Relaxed surfaces of GaAuS2 (Ibam)

Miller indices refer to the conventional cell with roughly a = 6.4 Å, b = 9.1 Å, c = 6.1 Å. A slab's termination, or an adsorbate's site, needn't be the most stable one. Unless it was free, the lattice is the bulk crystal's, which may come from another functional.

A (010) slab (6 Au, 6 Ga and 12 S atoms), relaxed in r2SCAN+rVV10:
24
Lattice="6.064 0 0 0 6.4575 0 0 0 25.4192" pbc="T T F"
S 0 1.235 7.098
S 3.032 5.223 7.098
Ga 1.516 0 8.316
Ga 4.548 0 8.316
Au 0 3.218 8.319
Au 3.032 3.239 8.319
S 3.032 1.25 9.527
S 0 5.208 9.527
S 0 1.988 11.495
S 3.032 4.469 11.495
Au 0 0 12.71
Au 3.032 0 12.71
Ga 1.516 3.229 12.71
Ga 4.548 3.229 12.71
S 3.032 1.988 13.924
S 0 4.469 13.924
S 0 1.25 15.892
S 3.032 5.208 15.892
Ga 1.516 0 17.103
Ga 4.548 0 17.103
Au 0 3.239 17.1
Au 3.032 3.218 17.1
S 3.032 1.235 18.322
S 0 5.223 18.322
